Relaxed point defects in PtTi15O32 (P1)

Each is one defect in a periodic cell, named by the atoms that it adds and removes. Nearby atoms may have rearranged, and its site needn't be the most stable one. Unless it was free, the lattice is the bulk crystal's, which may come from another functional.

One O vacancy (O63Pt2Ti30), relaxed in r2SCAN:
95
Lattice="9.1834 -5.4529 0.006 18.3768 0.0168 0.01 0.0106 5.4594 10.3093" pbc="T T T"
O 11.263 -3.287 0.181
O 20.485 -3.293 0.192
O 2.483 -0.584 0.161
O 11.669 -0.566 0.199
Ti 14.971 -3.255 0.732
Ti 8.009 -0.544 0.748
Ti 17.178 -0.514 0.705
Ti 24.168 -3.247 0.755
O 9.251 -4.636 0.921
O 18.461 -4.632 0.938
O 4.509 -1.922 0.94
O 13.672 -1.922 0.971
O 18.276 -1.906 1.647
O 4.739 0.806 1.621
O 13.888 0.82 1.643
O 9.058 -1.923 1.673
Ti 19.603 -3.238 1.838
Ti 10.392 -3.305 1.878
Ti 3.369 -0.464 1.892
Ti 12.57 -0.503 1.886
O 15.877 -3.3 2.408
O 25.06 -3.301 2.412
O 7.044 -0.577 2.391
O 16.248 -0.575 2.384
O 2.175 0.684 2.552
O 11.32 0.648 2.726
O 11.633 -2.079 2.786
O 20.838 -2.082 2.774
Ti 8.043 -2.181 3.318
Ti 17.227 -2.173 3.251
Ti 5.785 0.555 3.277
Ti 14.965 0.567 3.285
O 18.414 -3.565 3.506
O 13.676 -0.776 3.548
O 4.455 -0.755 3.554
O 0.03 1.879 3.572
O 9.051 -0.847 4.23
O 4.654 1.938 4.217
O 13.866 1.958 4.223
O 18.21 -0.867 4.26
Ti 12.581 -2.147 4.429
Ti 21.781 -2.121 4.44
Pt 10.361 0.626 4.514
Pt 19.403 0.63 4.758
O 16.192 -2.121 4.968
O 25.409 -2.079 5.002
O 6.687 0.619 4.984
O 15.927 0.649 4.984
O 11.323 2.164 5.349
O 11.639 -0.617 5.41
O 2.114 2.149 5.412
O 20.752 -0.647 5.5
Ti 17.054 -0.708 5.756
Ti 7.958 -0.554 5.866
Ti 5.663 2.139 5.905
Ti 14.943 2.234 5.867
O 13.652 -1.904 6.121
O 22.851 -1.876 6.117
O 9.283 0.802 6.163
O 13.885 0.843 6.795
O 23.037 0.83 6.829
O 18.26 3.499 6.786
O 9.095 3.591 6.801
Ti 12.609 -0.457 7.044
Ti 21.738 -0.541 7.075
Ti 10.368 2.263 7.088
Ti 19.684 2.321 7.126
O 6.692 2.146 7.549
O 16.279 -0.57 7.555
O 25.448 -0.576 7.568
O 15.885 2.151 7.558
O 11.328 0.647 7.944
O 20.459 0.643 7.918
O 2.479 3.394 7.956
O 11.658 3.353 7.962
Ti 17.19 3.242 8.439
Ti 7.962 3.262 8.445
Ti 15.009 0.539 8.463
Ti 24.145 0.528 8.481
O 18.452 1.888 8.644
O 13.717 -0.799 8.681
O 22.883 -0.797 8.722
O 9.268 1.926 8.651
O 13.879 1.927 9.381
O 23.066 1.932 9.376
O 9.109 4.629 9.384
O 18.297 4.648 9.364
Ti 10.376 0.508 9.607
Ti 19.534 0.508 9.62
Ti 12.625 3.25 9.656
Ti 3.492 3.285 9.656
O 15.918 0.615 10.126
O 25.09 0.624 10.138
O 7.077 3.336 10.13
O 16.271 3.343 10.131
